Relaxed structures: Fm-3m Ca(110) on Pnma Sr3GeO(100)

3 cells of Ca(110) on 1 of Sr3GeO(100), with [1-1-2] along [001]; the film is strained by +4.8% and +4.7% in the plane and −1.5% along its normal. The learned potential PET-MAD placed the film on the substrate, for up to three pairs of terminations. DFT then relaxed up to 6 Å on each side of the interface, with the rest of the substrate held and the rest of the film rigid, and the same atoms of each slab alone.

The interface (Ca18Ge14O14Sr42), relaxed in r2SCAN+rVV10:
88
Lattice="7.1282 0 0 0 10.0686 0 0 0 50.4" pbc="T T F"
Sr 1.279 0.061 7.672
Sr 1.278 4.978 7.67
Sr 3.939 2.519 8.747
O 3.374 0.057 8.968
O 3.373 4.974 8.965
Sr 3.493 7.553 9.001
Ge 0.22 7.553 9.09
Ge 0.11 2.516 9.197
Sr 5.58 5.208 10.421
Sr 5.577 9.895 10.422
Sr 2.047 0.258 11.034
Sr 2.046 4.777 11.032
Ge 3.642 7.553 12.385
O 7.118 0.014 12.523
Sr 6.74 2.518 12.514
O 7.119 5.019 12.521
Sr 0.336 7.552 12.496
Ge 3.582 2.519 12.697
Sr 5.174 5.329 14.118
Sr 5.174 9.774 14.118
Sr 1.61 0.295 14.46
Sr 1.61 4.74 14.46
Sr 3.969 2.517 16.024
Ge 7.101 7.551 15.951
O 3.564 0 16.069
O 3.564 5.034 16.069
Sr 3.159 7.551 16.114
Ge 0.027 2.517 16.186
Sr 5.518 5.329 17.677
Sr 5.518 9.774 17.677
Sr 1.954 0.295 18.019
Sr 1.954 4.74 18.019
Ge 3.591 7.551 19.51
O 0 0 19.627
Sr 6.723 2.517 19.582
O 0 5.034 19.627
Ge 3.537 2.517 19.744
Sr 0.405 7.551 19.672
Sr 5.174 5.329 21.235
Sr 5.174 9.774 21.235
Sr 1.61 0.295 21.577
Sr 1.61 4.74 21.577
Sr 3.969 2.517 23.14
Ge 7.101 7.551 23.068
O 3.564 0 23.185
O 3.564 5.034 23.185
Sr 3.159 7.551 23.23
Ge 0.027 2.517 23.302
Sr 5.518 5.329 24.793
Sr 5.518 9.774 24.793
Sr 1.954 0.295 25.135
Sr 1.954 4.74 25.135
Sr 6.764 2.505 26.624
Ge 3.611 7.606 26.648
O 0.033 0.026 26.744
O 0.003 4.998 26.745
Ge 3.551 2.532 26.816
Sr 0.308 7.542 26.824
Sr 5.08 5.065 28.213
Sr 1.846 0.364 28.461
Sr 5.404 10.017 28.644
Sr 1.53 4.711 28.866
Sr 3.311 7.508 29.889
Ge 0.032 7.61 30.088
O 3.67 5.062 30.213
Ge 7.045 2.371 30.334
O 3.419 9.999 30.427
Sr 3.659 2.562 30.747
Sr 5.674 5.35 31.628
Ca 1.437 9.836 31.639
Sr 4.969 9.462 32.523
Ca 2.113 6.009 33.067
Ca 0.132 2.587 33.343
Ca 3.629 2.672 35.042
Ca 5.856 6.022 35.327
Ca 1.305 9.367 35.295
Ca 4.82 9.436 37.039
Ca 2.339 5.96 37.093
Ca 0.023 2.666 37.165
Ca 3.57 2.656 39.079
Ca 5.946 6.012 39.079
Ca 1.194 9.368 39.079
Ca 0.004 2.649 41.011
Ca 2.38 6.005 41.011
Ca 4.756 9.361 41.011
Ca 3.568 2.647 42.808
Ca 5.944 6.004 42.808
Ca 1.192 9.36 42.808

The strained slab of Fm-3m Ca(110) alone (Ca18), relaxed in r2SCAN+rVV10:
18
Lattice="7.1282 0 0 0 10.0686 0 0 0 22.4" pbc="T T F"
Ca 0.014 2.668 6.447
Ca 2.387 6.026 6.445
Ca 4.77 9.378 6.446
Ca 3.575 2.665 8.271
Ca 5.949 6.021 8.273
Ca 1.201 9.377 8.273
Ca 0.007 2.661 10.218
Ca 2.382 6.017 10.217
Ca 4.76 9.375 10.218
Ca 3.568 2.662 12.155
Ca 5.945 6.018 12.155
Ca 1.192 9.374 12.155
Ca 0.003 2.655 14.087
Ca 2.379 6.011 14.087
Ca 4.755 9.367 14.087
Ca 3.567 2.654 15.884
Ca 5.943 6.01 15.884
Ca 1.19 9.366 15.884

The interface (Ca18Ge14O14Sr42), relaxed in r2SCAN+rVV10:
88
Lattice="7.1282 0 0 0 10.0686 0 0 0 48" pbc="T T F"
Sr 1.11 0.029 6.647
Sr 6.179 5.039 6.591
Sr 3.781 2.507 7.808
O 4.014 5.009 7.823
Sr 3.358 7.479 7.786
O 3.233 10.053 7.896
Ge 0.01 2.479 8.14
Ge 0.103 7.492 8.112
Sr 5.468 9.826 9.407
Sr 1.79 4.812 9.653
Sr 5.325 5.294 9.82
Sr 1.973 0.207 9.983
Ge 3.589 7.576 11.392
Sr 6.764 2.494 11.457
O 0.009 5.019 11.521
Sr 0.384 7.553 11.523
O 7.096 10.065 11.512
Ge 3.527 2.583 11.578
Sr 5.174 5.329 13.1
Sr 5.174 9.774 13.1
Sr 1.61 0.295 13.442
Sr 1.61 4.74 13.442
Ge 7.101 7.551 14.933
Sr 3.969 2.517 15.005
O 3.564 0 15.05
O 3.564 5.034 15.05
Sr 3.159 7.551 15.095
Ge 0.027 2.517 15.167
Sr 5.518 5.329 16.658
Sr 5.518 9.774 16.658
Sr 1.954 0.295 17
Sr 1.954 4.74 17
Ge 3.591 7.551 18.491
O 0 0 18.608
Sr 6.723 2.517 18.564
O 0 5.034 18.608
Ge 3.537 2.517 18.726
Sr 0.405 7.551 18.654
Sr 5.174 5.329 20.217
Sr 5.174 9.774 20.217
Sr 1.61 0.295 20.559
Sr 1.61 4.74 20.559
Ge 7.101 7.551 22.05
Sr 3.969 2.517 22.122
O 3.564 0 22.167
O 3.564 5.034 22.167
Sr 3.159 7.551 22.212
Ge 0.027 2.517 22.284
Sr 5.518 5.329 23.775
Sr 5.518 9.774 23.775
Sr 1.954 0.295 24.117
Sr 1.954 4.74 24.117
Sr 6.743 2.53 25.582
Ge 3.612 7.535 25.622
O 7.111 0.048 25.736
O 0.032 5.007 25.71
Ge 3.545 2.499 25.834
Sr 0.307 7.57 25.773
Sr 5.132 10.046 27.296
Sr 1.794 4.655 27.486
Sr 5.372 5.119 27.543
Sr 1.551 0.389 27.776
Sr 3.251 7.61 28.815
Ge 7.107 7.497 28.971
Ge 7.047 2.618 29.285
O 3.51 5.169 29.383
O 3.536 10.035 29.428
Sr 3.794 2.55 29.721
Sr 5.77 9.581 30.721
Sr 1.418 5.337 30.796
Ca 4.935 5.719 31.19
Ca 2.304 9.792 31.466
Ca 6.865 2.587 32.323
Ca 3.104 3.452 33.937
Ca 0.354 7.1 33.979
Ca 4.984 0.129 34.275
Ca 1.388 0.418 35.712
Ca 3.834 6.967 35.674
Ca 6.403 3.847 35.864
Ca 4.993 0.518 37.791
Ca 2.617 3.874 37.791
Ca 0.241 7.23 37.791
Ca 1.427 0.525 39.724
Ca 6.179 3.881 39.724
Ca 3.803 7.237 39.724
Ca 4.991 0.526 41.52
Ca 2.615 3.882 41.52
Ca 0.239 7.238 41.52
